Relaxed point defects in La2GaN3 (C2/c)

Each is one defect in a periodic cell, named by the atoms that it adds and removes. Nearby atoms may have rearranged, and its site needn't be the most stable one. Unless it was free, the lattice is the bulk crystal's, which may come from another functional.

One interstitial N atom (Ga12La24N37, charge -1), loosely relaxed in r2SCAN:
73
Lattice="-8.5699 -5.4662 -0.004 -8.5699 5.4662 -0.004 0.7349 0 -11.9702" pbc="T T T"
N -3.645 0.996 -11.663
N -9.416 1.08 -11.658
N -6.761 -4.139 -11.567
La -9.273 -4.337 -11.114
La -6.389 1.077 -11.109
La -12.207 1.07 -11.038
N -5.935 3.183 -10.519
N -3.196 -1.976 -10.431
N -9.031 -1.937 -10.375
N -13.969 -1.017 -10.324
La -11.992 -2.337 -10.211
La -9.357 3.149 -10.154
La -6.501 -2.125 -10.15
Ga -3.544 -0.064 -10.02
Ga -9.298 -0.014 -10.026
Ga -15.095 0.4 -9.882
N -10.921 0.12 -8.997
N -8.023 1.049 -8.971
N -8.042 5.199 -9.004
N -5.136 -0.158 -8.937
N -2.3 1.026 -8.949
N -13.788 1.358 -8.824
Ga -12.521 0.017 -7.953
Ga -6.76 0.007 -7.907
Ga -1.032 -0.032 -7.914
La -6.647 3.263 -7.898
La -3.848 -2.232 -7.787
La -9.582 -2.244 -7.738
N -12.761 -1.922 -7.536
N -7.178 -1.888 -7.476
N -9.926 3.515 -7.498
La -9.629 1.176 -6.903
La -3.924 1.163 -6.889
La -6.763 -4.259 -6.778
N -9.39 -4.349 -6.331
N -12.321 1.092 -6.29
N -6.535 1.135 -6.331
N -6.916 4.384 -5.654
N -9.853 -1.092 -5.642
N -4.089 -1.087 -5.634
La -12.471 -1.145 -5.109
La -6.748 -1.124 -5.063
La -9.6 4.313 -5.078
N -6.437 -3.518 -4.409
N -3.552 1.932 -4.416
N -9.27 1.951 -4.445
La -9.678 -3.21 -4.157
La -12.537 2.257 -4.158
La -6.803 2.293 -4.192
Ga -9.641 0.033 -4.057
Ga -15.328 0.003 -4.012
Ga -3.894 0.01 -4.032
N -8.393 -5.385 -3.031
N -14.099 -1.109 -2.969
N -8.395 -1.07 -3.012
N -2.665 -1.108 -2.965
N -11.246 0.14 -3.025
N -5.522 0.055 -3.027
Ga -12.825 -0.017 -1.956
Ga -7.12 0.012 -1.978
Ga -1.39 -0.018 -1.941
La -7.131 -3.207 -1.783
La -4.226 2.216 -1.806
La -9.883 2.252 -1.811
N -10.306 -3.552 -1.575
N -7.449 1.934 -1.588
N -13.256 1.859 -1.505
La -10.028 -1.151 -0.915
La -4.309 -1.217 -0.888
La -7.081 4.3 -0.744
N -12.51 -1.181 -0.411
N -6.908 -1.126 -0.397
N -9.703 4.341 -0.335

One interstitial N atom (Ga12La24N37, charge -3), loosely relaxed in r2SCAN:
73
Lattice="-8.5699 -5.4662 -0.004 -8.5699 5.4662 -0.004 0.7349 0 -11.9702" pbc="T T T"
N -9.478 1.155 -11.71
N -6.579 -4.437 -11.645
N -3.775 1.098 -11.646
La -6.403 1.143 -11.068
La -12.254 1.158 -11.06
La -9.218 -4.29 -10.993
N -9.096 -1.78 -10.61
N -5.945 3.478 -10.503
N -3.358 -1.95 -10.397
La -12.137 -2.243 -10.206
La -9.423 3.142 -10.18
Ga -9.327 0.053 -10.099
La -6.598 -2.278 -10.039
Ga -15.099 -0.054 -9.977
Ga -3.594 -0.026 -10.03
N -8.033 -3.681 -8.984
N -10.909 0.07 -9.038
N -13.763 0.982 -8.97
N -8.033 1.046 -8.985
N -2.297 0.986 -9.006
N -8.03 4.665 -8.985
N -5.152 0.098 -8.932
Ga -0.959 -0.046 -7.998
La -9.463 -2.274 -7.931
Ga -12.467 -0.024 -7.938
Ga -6.734 0.053 -7.872
La -3.926 -2.241 -7.758
La -6.64 3.141 -7.789
N -12.707 -1.949 -7.569
N -10.117 3.48 -7.472
N -6.946 -1.782 -7.365
La -6.844 -4.289 -6.978
La -9.66 1.152 -6.898
La -3.8 1.163 -6.912
N -9.489 -4.437 -6.326
N -12.287 1.102 -6.328
N -6.599 1.155 -6.26
N -6.942 4.368 -5.658
N -9.863 -1.097 -5.621
N -4.106 -1.07 -5.616
La -12.464 -1.146 -5.111
La -6.743 -1.128 -5.07
La -9.669 4.292 -5.126
N -6.467 -3.506 -4.403
N -9.319 1.952 -4.436
N -3.547 1.963 -4.424
La -9.657 -3.196 -4.228
La -12.567 2.263 -4.171
La -6.855 2.302 -4.185
Ga -15.366 0.034 -4.068
Ga -9.656 0.036 -4.048
Ga -3.921 0.047 -4.032
N -8.403 -5.417 -3.006
N -14.107 -1.073 -3.013
N -2.698 -1.07 -2.981
N -8.4 -1.044 -3
N -11.294 0.16 -3.041
N -5.512 0.172 -2.968
Ga -12.881 0.044 -1.967
Ga -7.145 0.034 -1.952
Ga -1.432 0.032 -1.933
La -7.14 -3.201 -1.775
La -9.948 2.302 -1.814
La -4.226 2.263 -1.83
N -10.324 -3.506 -1.598
N -7.486 1.95 -1.561
N -13.248 1.963 -1.577
La -10.056 -1.128 -0.929
La -4.338 -1.143 -0.886
La -7.137 4.294 -0.878
N -12.686 -1.072 -0.383
N -6.928 -1.102 -0.383
N -9.846 4.366 -0.342

One interstitial N atom (Ga12La24N37, charge +2, atomic moments summing to 0.7 μB), loosely relaxed in r2SCAN:
73
Lattice="-8.5699 -5.4662 -0.004 -8.5699 5.4662 -0.004 0.7349 0 -11.9702" pbc="T T T"
N -6.672 -4.392 -11.633
N -9.352 0.979 -11.582
N -3.799 1.104 -11.632
La -6.456 1.142 -11.124
La -9.139 -4.324 -11.031
La -11.922 1.071 -11.049
La -5.96 -2.324 -10.369
N -3.263 -1.95 -10.429
N -6.047 3.522 -10.448
La -12.279 -2.301 -10.205
La -9.296 3.238 -10.114
Ga -14.978 -0.033 -10.029
Ga -3.561 -0.013 -10.03
N -8.503 -1.846 -9.881
Ga -9.162 0.062 -9.854
N -10.837 -0.069 -8.963
N -5.174 -0.125 -8.957
N -13.721 1.033 -8.969
N -2.31 1.065 -8.987
N -8.035 5.18 -8.995
N -8.001 1.315 -8.937
N -7.835 -2.442 -8.774
Ga -6.782 0.153 -8
Ga -12.468 -0.007 -7.904
Ga -1.07 -0.019 -7.929
La -6.704 3.272 -7.784
La -3.78 -2.283 -7.735
N -7.428 -1.701 -7.654
La -10.045 -2.268 -7.637
N -12.741 -1.942 -7.505
N -9.999 3.535 -7.496
La -6.926 -4.27 -6.957
La -4.027 1.098 -6.848
La -9.599 1.168 -6.806
N -9.4 -4.377 -6.323
N -12.235 1.119 -6.309
N -6.567 1.1 -6.309
N -6.948 4.431 -5.669
N -9.919 -1.093 -5.575
N -4.163 -1.122 -5.626
La -12.507 -1.138 -5.056
La -6.788 -1.124 -5.064
La -9.61 4.331 -5.059
N -6.455 -3.484 -4.451
N -9.282 1.937 -4.395
N -3.582 1.94 -4.432
La -12.538 2.268 -4.183
La -6.807 2.287 -4.165
La -9.697 -3.212 -4.144
Ga -15.345 0.057 -4.067
Ga -9.641 0.018 -4.004
Ga -3.923 0.02 -4.033
N -5.559 0.082 -3.053
N -8.377 -5.388 -2.991
N -8.372 -1.105 -3
N -2.661 -1.054 -2.983
N -14.087 -1.032 -2.987
N -11.162 0.05 -2.852
Ga -7.119 0.016 -1.969
La -7.072 -3.224 -1.864
Ga -12.835 0.029 -1.919
Ga -1.406 0.04 -1.919
La -9.926 2.266 -1.801
La -4.219 2.256 -1.793
N -7.485 1.937 -1.566
N -10.306 -3.506 -1.516
N -13.169 1.944 -1.524
La -9.971 -1.139 -0.946
La -4.235 -1.148 -0.916
La -7.145 4.329 -0.914
N -6.915 -1.109 -0.393
N -12.611 -1.125 -0.322
N -9.819 4.402 -0.308

One interstitial N atom (Ga12La24N37, charge -2, atomic moments summing to 0.5 μB), loosely relaxed in r2SCAN:
73
Lattice="-8.5699 -5.4662 -0.004 -8.5699 5.4662 -0.004 0.7349 0 -11.9702" pbc="T T T"
N -3.659 0.998 -11.664
N -9.401 1.095 -11.677
N -6.759 -4.176 -11.571
La -9.246 -4.326 -11.084
La -6.368 1.082 -11.112
La -12.265 1.068 -11.026
N -5.908 3.183 -10.523
N -3.227 -1.977 -10.432
N -9.053 -1.893 -10.402
N -13.967 -1.008 -10.316
La -11.98 -2.321 -10.213
La -9.368 3.135 -10.168
La -6.543 -2.132 -10.103
Ga -3.54 -0.062 -10.022
Ga -9.308 0.014 -10.042
Ga -15.145 0.398 -9.842
N -10.931 0.135 -9.014
N -2.274 1.016 -8.962
N -8.02 1.05 -8.972
N -8.042 4.994 -9.025
N -5.116 -0.128 -8.915
N -13.791 1.345 -8.812
Ga -12.523 0.018 -7.953
Ga -1.009 -0.058 -7.936
Ga -6.744 0.037 -7.892
La -6.625 3.249 -7.896
La -9.54 -2.247 -7.781
La -3.873 -2.241 -7.788
N -12.723 -1.925 -7.535
N -7.158 -1.833 -7.456
N -9.982 3.502 -7.477
La -9.642 1.171 -6.902
La -3.893 1.166 -6.892
La -6.797 -4.255 -6.804
N -9.385 -4.376 -6.346
N -12.302 1.084 -6.286
N -6.516 1.157 -6.314
N -9.859 -1.102 -5.631
N -4.1 -1.089 -5.63
N -6.907 4.381 -5.649
La -12.455 -1.145 -5.116
La -6.745 -1.116 -5.072
La -9.606 4.303 -5.09
N -6.436 -3.512 -4.411
N -9.264 1.949 -4.45
N -3.538 1.931 -4.417
La -9.664 -3.215 -4.176
La -12.537 2.254 -4.161
La -6.795 2.297 -4.189
Ga -9.64 0.032 -4.055
Ga -15.326 0.01 -4.017
Ga -3.898 0.009 -4.034
N -8.393 -5.396 -3.032
N -14.089 -1.099 -2.974
N -8.396 -1.066 -3.01
N -2.668 -1.105 -2.971
N -5.516 0.075 -3.016
N -11.244 0.175 -3.022
Ga -12.824 -0.009 -1.954
Ga -7.121 0.015 -1.976
Ga -1.393 -0.012 -1.94
La -7.146 -3.213 -1.764
La -4.233 2.217 -1.81
La -9.871 2.266 -1.807
N -10.313 -3.548 -1.581
N -7.441 1.937 -1.582
N -13.267 1.867 -1.508
La -10.031 -1.155 -0.904
La -4.313 -1.217 -0.88
La -7.091 4.315 -0.732
N -12.52 -1.177 -0.415
N -6.91 -1.129 -0.401
N -9.722 4.344 -0.339

One interstitial La atom (Ga12La25N36, charge +3), relaxed in r2SCAN:
73
Lattice="-8.5699 -5.4662 -0.004 -8.5699 5.4662 -0.004 0.7349 0 -11.9702" pbc="T T T"
N -9.295 1.132 -11.675
N -6.577 -4.385 -11.624
N -3.911 1.123 -11.584
La -6.57 1.089 -11.4
La -9.117 -4.365 -11.068
La -12.179 1.194 -11.097
N -3.191 -1.971 -10.487
La -11.52 -2.116 -10.433
N -9.005 -1.909 -10.449
N -6.142 3.573 -10.437
La -9.312 3.183 -10.254
La -6.485 -2.241 -10.147
Ga -3.541 -0.095 -10.092
Ga -14.97 -0.014 -9.973
Ga -9.214 0.035 -10.04
N -5.163 -0.343 -8.984
N -10.865 0.029 -9.046
N -13.734 1.134 -8.987
N -7.936 1.069 -8.963
N -2.39 1.068 -9.005
La -5.162 2.108 -8.983
N -8.032 -5.442 -8.93
Ga -12.495 -0.014 -8.003
Ga -6.786 -0.095 -7.876
Ga -1.112 0.034 -7.927
La -3.841 -2.242 -7.819
La -9.587 -2.284 -7.714
N -7.134 -1.972 -7.48
N -12.739 -1.895 -7.536
La -7.382 3.348 -7.537
N -9.889 3.557 -7.521
La -6.718 -4.274 -6.875
La -9.78 1.1 -6.902
La -3.752 1.088 -6.567
N -6.413 1.124 -6.385
N -9.598 -4.337 -6.297
N -12.318 1.082 -6.349
N -9.904 -1.086 -5.68
N -3.994 -1.121 -5.583
N -7.104 4.411 -5.582
La -6.732 -1.151 -5.072
La -12.455 -1.135 -5.107
La -9.689 4.326 -4.999
N -9.271 1.942 -4.507
N -6.44 -3.527 -4.44
N -3.553 1.897 -4.32
La -12.563 2.232 -4.185
La -6.813 2.26 -4.164
La -9.646 -3.194 -4.127
Ga -9.635 0.034 -4.096
Ga -15.374 0.031 -4.011
Ga -3.897 -0.048 -3.929
N -8.392 -1.117 -3.106
N -8.405 -5.349 -2.964
N -14.1 -1.082 -3.001
N -5.531 0.029 -3.002
N -11.225 0.123 -3.039
N -2.668 -1.118 -2.889
Ga -7.161 -0.048 -2.069
Ga -12.825 0.031 -1.994
Ga -1.424 0.034 -1.901
La -9.984 2.27 -1.874
La -7.065 -3.235 -1.817
La -4.246 2.259 -1.834
N -7.507 1.896 -1.678
N -13.19 1.94 -1.562
N -10.358 -3.523 -1.5
La -9.94 -1.139 -1.002
La -4.33 -1.151 -0.926
La -7.176 4.331 -0.894
N -12.524 -1.055 -0.42
N -7.062 -1.121 -0.414
N -9.726 4.382 -0.319

One interstitial Ga atom (Ga13La24N36, charge +3), loosely relaxed in r2SCAN:
73
Lattice="-8.5699 -5.4662 -0.004 -8.5699 5.4662 -0.004 0.7349 0 -11.9702" pbc="T T T"
Ga -4.899 2.757 -11.964
N -6.604 -4.381 -11.65
N -9.409 1.034 -11.62
N -3.756 1.194 -11.628
La -9.269 -4.336 -11.082
La -12.199 1.125 -11.074
La -6.667 0.966 -10.87
N -3.264 -1.912 -10.427
N -5.947 3.419 -10.415
N -8.975 -1.97 -10.339
La -6.446 -2.321 -10.106
Ga -14.991 -0.102 -10.087
La -9.403 3.205 -10.129
Ga -9.35 -0.059 -9.978
Ga -3.639 0.015 -10.016
La -11.839 -2.255 -9.774
N -8.065 5.241 -9.107
N -5.236 -0.112 -8.985
N -10.959 0.012 -8.99
N -13.799 1.041 -9.003
N -2.327 1.045 -8.956
N -8.116 1.022 -8.867
Ga -12.539 0.015 -7.915
Ga -6.782 -0.031 -7.855
Ga -1.028 -0.034 -7.945
La -3.904 -2.254 -7.782
La -6.709 3.186 -7.783
La -9.439 -2.251 -7.666
N -7.062 -1.957 -7.482
N -12.789 -1.942 -7.517
N -10.01 3.528 -7.535
La -6.759 -4.333 -6.875
La -3.925 1.113 -6.848
La -9.683 1.175 -6.846
N -9.332 -4.366 -6.372
N -12.333 1.086 -6.303
N -6.557 1.126 -6.29
N -7.001 4.35 -5.688
N -9.754 -1.07 -5.592
N -4.152 -1.136 -5.639
La -12.411 -1.153 -5.119
La -9.648 4.302 -5.106
La -6.743 -1.117 -5.03
N -3.441 1.861 -4.491
N -6.496 -3.501 -4.407
N -9.303 1.952 -4.301
La -9.525 -3.219 -4.199
La -12.567 2.239 -4.174
La -6.84 2.291 -4.182
Ga -3.911 -0.059 -4.055
Ga -15.362 0.033 -4.106
Ga -9.617 0.026 -3.966
N -14.104 -1.058 -3.106
N 0.116 0.046 -3.083
N -2.706 -1.158 -2.987
N -5.46 0.162 -2.955
N -8.313 -0.951 -2.884
N -11.23 -0.093 -2.89
La -4.011 2.25 -2.162
Ga -12.918 -0.031 -1.959
Ga -1.505 0.016 -2.011
La -7.045 -3.128 -1.772
Ga -7.015 0.107 -1.839
La -10.028 2.239 -1.765
N -10.264 -3.529 -1.632
N -13.141 1.916 -1.546
N -7.195 2.061 -1.312
La -7.412 4.526 -1.113
La -9.961 -1.19 -0.91
La -4.282 -1.133 -0.862
N -12.926 -1.232 -0.354
N -9.871 4.383 -0.385
N -6.927 -1.108 -0.293

One interstitial Ga atom (Ga13La24N36, charge +1), loosely relaxed in r2SCAN:
73
Lattice="-8.5699 -5.4662 -0.004 -8.5699 5.4662 -0.004 0.7349 0 -11.9702" pbc="T T T"
N -9.438 1.144 -11.663
N -3.814 1.069 -11.678
N -6.608 -4.347 -11.645
La -9.091 -4.382 -11.087
La -12.137 1.193 -11.117
La -6.317 1.157 -11.119
La -11.523 -2.265 -10.512
N -8.999 -1.915 -10.47
N -3.137 -1.925 -10.49
N -5.883 3.729 -10.458
La -6.478 -2.224 -10.154
La -9.337 3.199 -10.235
Ga -9.262 0.02 -10.06
Ga -3.577 0.009 -10.026
Ga -14.934 0.069 -9.977
N -5.154 -0.473 -8.989
N -10.906 -0.051 -9.04
N -8.028 1.053 -8.982
N -2.28 1.053 -9.001
N -13.721 1.237 -8.996
Ga -5.152 2.747 -8.991
N -7.97 5.428 -8.94
Ga -6.732 0.01 -7.954
Ga -12.513 0.067 -8.011
Ga -1.047 0.019 -7.923
La -9.543 -2.27 -7.755
La -3.832 -2.223 -7.825
N -7.174 -1.923 -7.491
N -13.006 -1.735 -7.522
La -7.357 3.201 -7.478
N -9.879 3.552 -7.514
La -6.739 -4.274 -6.875
La -9.787 1.084 -6.896
La -3.991 1.155 -6.862
N -9.45 -4.322 -6.323
N -12.271 1.117 -6.339
N -6.5 1.075 -6.305
N -9.905 -1.091 -5.666
N -4.038 -1.069 -5.641
N -7.089 4.399 -5.559
La -12.509 -1.125 -5.13
La -6.754 -1.129 -5.101
La -9.691 4.36 -5.034
N -6.415 -3.52 -4.453
N -9.281 1.97 -4.49
N -3.584 1.966 -4.425
La -9.673 -3.182 -4.184
La -12.546 2.276 -4.194
Ga -9.635 0.049 -4.083
La -6.832 2.261 -4.126
Ga -15.369 0.048 -4.008
Ga -3.917 0.033 -4.035
N -8.372 -1.046 -3.058
N -11.229 0.165 -3.053
N -8.382 -5.298 -2.958
N -14.092 -1.074 -3.013
N -2.671 -1.046 -2.951
N -5.521 0.091 -3.005
Ga -12.818 0.047 -2.014
Ga -7.125 0.033 -1.974
Ga -1.409 0.053 -1.93
La -4.21 2.263 -1.888
La -7.069 -3.193 -1.822
La -9.943 2.283 -1.829
N -13.201 1.947 -1.569
N -7.462 1.966 -1.589
N -10.338 -3.493 -1.526
La -9.922 -1.105 -0.982
La -4.293 -1.132 -0.91
La -7.106 4.345 -0.888
N -12.527 -1.066 -0.457
N -7.007 -1.068 -0.366
N -9.711 4.379 -0.35

One interstitial Ga atom (Ga13La24N36, charge +2, atomic moments summing to 0.7 μB), loosely relaxed in r2SCAN:
73
Lattice="-8.5699 -5.4662 -0.004 -8.5699 5.4662 -0.004 0.7349 0 -11.9702" pbc="T T T"
Ga -4.645 3.03 -11.862
N -6.634 -4.393 -11.658
N -9.491 1.071 -11.581
N -3.762 1.248 -11.609
La -9.225 -4.339 -11.088
La -12.133 1.126 -11.06
La -6.589 1.087 -11.058
N -3.272 -1.883 -10.434
N -5.835 3.517 -10.403
N -8.963 -1.956 -10.326
La -6.44 -2.275 -10.126
Ga -14.961 -0.051 -10.074
La -9.422 3.206 -10.142
Ga -9.293 -0.025 -9.974
Ga -3.613 0.055 -10.013
La -11.711 -2.237 -9.664
N -8.02 5.227 -9.067
N -5.199 -0.107 -8.987
N -13.758 1.077 -8.991
N -10.88 0.007 -8.902
N -2.285 1.047 -8.93
N -8.036 1.08 -8.939
Ga -12.515 0.026 -7.9
Ga -6.761 -0.008 -7.899
Ga -0.997 -0.042 -7.926
La -3.897 -2.247 -7.791
La -6.693 3.181 -7.793
La -9.376 -2.268 -7.625
N -7.027 -1.951 -7.497
N -12.777 -1.938 -7.497
N -10.004 3.528 -7.532
La -9.648 1.173 -6.867
La -6.725 -4.358 -6.846
La -3.927 1.109 -6.828
N -9.311 -4.385 -6.343
N -12.363 1.089 -6.293
N -6.57 1.103 -6.296
N -6.947 4.336 -5.662
N -9.771 -1.093 -5.62
N -4.152 -1.135 -5.641
La -12.445 -1.169 -5.103
La -6.76 -1.152 -5.057
La -9.668 4.298 -5.098
N -3.485 1.867 -4.483
N -6.475 -3.544 -4.4
N -9.379 1.926 -4.405
La -9.542 -3.225 -4.163
La -12.564 2.223 -4.17
La -6.928 2.253 -4.159
Ga -15.358 -0.005 -4.062
Ga -3.957 -0.048 -4.054
Ga -9.64 -0.004 -4.001
N 0.104 0.008 -3.07
N -14.121 -1.1 -3.002
N -8.371 -1.114 -2.982
N -2.751 -1.117 -2.977
N -5.544 0.166 -2.987
N -11.257 -0.067 -2.94
La -4.077 2.221 -2.135
Ga -1.52 0.017 -1.997
Ga -12.899 -0.018 -1.93
Ga -7.163 0.026 -1.943
La -7.061 -3.19 -1.778
La -10.098 2.199 -1.808
N -10.289 -3.531 -1.615
N -7.713 1.874 -1.556
N -13.166 1.919 -1.522
La -7.464 4.359 -1.096
La -10.004 -1.174 -0.877
La -4.34 -1.12 -0.87
N -9.894 4.392 -0.367
N -12.581 -1.121 -0.274
N -6.942 -1.094 -0.326

N in place of one La atom (Ga12La23N37, charge +2), loosely relaxed in r2SCAN:
72
Lattice="-8.5699 -5.4662 -0.004 -8.5699 5.4662 -0.004 0.7349 0 -11.9702" pbc="T T T"
N -9.421 1.106 -11.625
N -3.693 1.057 -11.645
La -9.418 -4.297 -11.091
La -6.421 1.186 -11.065
La -11.877 1.094 -10.974
N -3.199 -1.963 -10.488
N -6.094 3.566 -10.469
N -8.9 -1.955 -10.402
La -12.189 -2.286 -10.169
La -9.227 3.266 -10.205
La -6.477 -2.178 -10.067
Ga -9.207 -0.036 -10.015
Ga -3.572 -0.05 -10.023
Ga -14.937 -0.167 -9.836
N -8.061 -5.325 -9.156
N -13.718 1.096 -9.132
N -5.179 -0.179 -8.998
N -10.886 -0.047 -9.049
N -8.001 1.063 -8.954
N -2.347 1.072 -8.985
Ga -12.489 -0.02 -7.977
Ga -1.031 0.015 -7.962
Ga -6.746 -0.022 -7.888
La -3.819 -2.237 -7.826
La -9.587 -2.272 -7.737
La -6.748 3.123 -7.662
N -12.814 -1.937 -7.595
N -9.891 3.547 -7.647
N -7.131 -1.919 -7.529
La -6.801 -4.293 -6.871
La -9.658 1.155 -6.916
La -3.888 1.131 -6.846
N -9.385 -4.348 -6.365
N -12.353 1.122 -6.406
N -6.506 1.097 -6.308
N -4.027 -1.111 -5.66
N -6.922 4.357 -5.673
N -9.905 -1.072 -5.622
La -12.467 -1.234 -5.172
La -9.698 4.32 -5.117
La -6.816 -1.147 -5.014
N -6.515 -3.531 -4.573
N -9.317 1.97 -4.511
N -3.512 1.895 -4.408
La -12.647 2.243 -4.288
La -6.857 2.275 -4.163
Ga -9.733 0.099 -4.062
La -9.453 -3.228 -4.039
Ga -3.922 -0.024 -4.015
Ga -15.389 0.063 -4.047
N -14.088 -1.106 -3.08
N -8.481 5.257 -3.116
N -8.498 -0.918 -3.006
N -5.567 0.1 -3.005
N -11.352 0.449 -2.982
N -2.791 -1.167 -2.859
Ga -12.752 -0.283 -2.032
Ga -7.174 0.023 -1.953
Ga -1.444 0 -1.95
La -4.208 2.158 -1.877
La -9.894 2.33 -1.863
N -10.376 -3.54 -1.601
N -7.452 2.007 -1.585
N -13.973 1.869 -1.514
La -7.16 4.286 -1.023
La -9.792 -1.226 -0.872
La -4.521 -1.094 -0.869
N -6.369 -3.728 -0.831
N -12.676 -1.088 -0.348
N -9.64 4.469 -0.316
N -6.977 -0.909 -0.246
N -7.265 -4.025 -0.115

N in place of one La atom (Ga12La23N37, charge -2), loosely relaxed in r2SCAN:
72
Lattice="-8.5699 -5.4662 -0.004 -8.5699 5.4662 -0.004 0.7349 0 -11.9702" pbc="T T T"
N -3.804 1.052 -11.661
N -9.482 1.119 -11.629
N -6.741 -4.34 -11.439
La -9.214 -4.332 -11.102
La -6.423 1.309 -11.137
La -12.051 1.065 -10.991
N -3.313 -1.988 -10.457
N -8.939 -1.946 -10.402
N -5.936 3.603 -10.424
La -6.483 -2.231 -10.28
La -12.099 -2.316 -10.189
La -9.359 3.222 -10.173
Ga -3.585 -0.044 -10.065
Ga -14.973 -0.021 -9.953
Ga -9.228 -0.017 -10.033
N -10.87 -0.023 -9.011
N -2.269 1.024 -9.041
N -8.005 1.107 -8.994
N -5.098 -0.035 -8.882
N -13.697 1.076 -8.929
N -7.994 5.186 -8.906
Ga -12.455 -0.039 -7.909
Ga -6.761 -0.015 -7.931
Ga -1.049 -0.041 -7.936
La -3.943 -2.267 -7.836
La -6.661 3.191 -7.771
La -9.563 -2.255 -7.742
N -7.123 -1.924 -7.55
N -10.053 3.51 -7.58
N -12.722 -1.965 -7.531
La -6.806 -4.332 -6.895
La -3.874 1.128 -6.881
La -9.638 1.185 -6.91
N -9.445 -4.365 -6.356
N -12.271 1.087 -6.315
N -6.611 1.097 -6.306
N -6.889 4.37 -5.661
N -9.837 -1.08 -5.646
N -4.097 -1.101 -5.636
La -12.457 -1.225 -5.089
La -9.766 4.317 -5.1
La -6.814 -1.126 -5.038
N -6.502 -3.528 -4.617
N -9.35 2 -4.501
N -3.531 1.913 -4.403
La -12.627 2.212 -4.272
La -6.89 2.332 -4.152
Ga -9.707 0.095 -4.078
La -9.449 -3.233 -4.005
Ga -3.981 0.019 -4.019
Ga -15.397 0.093 -4.028
N -8.557 5.318 -3.164
N -11.316 0.313 -3.051
N -14.112 -1.039 -3.016
N -8.489 -0.941 -3.026
N -5.624 0.155 -3.019
N -2.836 -1.141 -2.905
Ga -1.534 -0.014 -1.957
Ga -7.237 0.082 -1.963
Ga -12.736 -0.232 -1.949
N -5.873 -3.393 -1.808
La -4.264 2.184 -1.797
La -9.919 2.326 -1.816
N -10.397 -3.563 -1.602
N -7.531 2.051 -1.606
N -13.3 1.67 -1.472
La -4.675 -1.262 -0.962
La -15.771 -0.77 -0.967
La -9.842 -1.236 -0.872
N -12.477 -1.232 -0.34
N -9.704 4.408 -0.336
N -7.106 -0.842 -0.246

N in place of one La atom (Ga12La23N37, charge -4), loosely relaxed in r2SCAN:
72
Lattice="-8.5699 -5.4662 -0.004 -8.5699 5.4662 -0.004 0.7349 0 -11.9702" pbc="T T T"
N -14.206 1.331 -11.908
N -9.245 1.097 -11.661
N -3.722 1.14 -11.677
N -6.988 -4.338 -11.506
La -6.473 1.303 -11.157
La -9.319 -4.315 -11.141
La -12.057 1.124 -11.133
N -6.023 3.633 -10.492
La -6.401 -2.269 -10.355
N -8.947 -1.943 -10.404
N -3.316 -1.911 -10.428
La -12.155 -2.25 -10.23
La -9.399 3.219 -10.164
Ga -9.227 -0.021 -10.058
Ga -3.601 0.013 -10.09
Ga -15.067 -0.023 -9.947
N -10.869 -0.021 -9.027
N -13.785 1.056 -8.957
N -8.035 1.11 -8.961
N -2.297 1.063 -9.011
N -5.14 0.058 -8.932
N -8.051 5.089 -8.888
Ga -12.488 -0.03 -7.968
Ga -6.778 -0.01 -7.94
Ga -1.091 -0.036 -7.931
La -9.538 -2.245 -7.821
La -3.971 -2.247 -7.837
La -6.691 3.173 -7.786
N -12.775 -1.956 -7.59
N -7.063 -1.936 -7.574
N -10.104 3.522 -7.553
La -6.817 -4.322 -6.898
La -9.696 1.182 -6.927
La -3.885 1.17 -6.92
N -9.449 -4.355 -6.357
N -12.295 1.084 -6.364
N -6.634 1.114 -6.297
N -9.711 -1.066 -5.734
N -4.134 -1.091 -5.659
N -6.915 4.368 -5.659
La -12.49 -1.188 -5.08
La -6.797 -1.123 -5.066
La -9.755 4.341 -5.086
N -6.483 -3.506 -4.615
N -3.557 1.94 -4.472
N -9.441 1.984 -4.452
La -12.603 2.24 -4.211
La -6.922 2.344 -4.153
La -9.549 -3.166 -4.055
Ga -9.664 0.057 -4.101
Ga -3.962 0.055 -4.061
Ga -15.402 0.124 -4.031
N 0.032 -0.101 -3.155
N -8.365 -0.917 -3.075
N -11.198 -0.447 -3.106
N -2.771 -1.064 -3.011
N -14.108 -0.929 -3.017
N -5.554 0.133 -3.024
Ga -12.688 -0.006 -1.988
Ga -1.511 0.005 -1.974
Ga -7.16 0.118 -1.986
La -9.98 2.341 -1.793
La -4.24 2.291 -1.838
N -12.505 1.903 -1.723
N -10.396 -3.556 -1.625
N -7.412 2.074 -1.634
La -4.624 -1.341 -0.996
La -9.82 -1.232 -0.96
La -15.72 -0.848 -0.973
N -12.531 -1.134 -0.372
N -9.828 4.364 -0.358
N -7.037 -0.846 -0.302
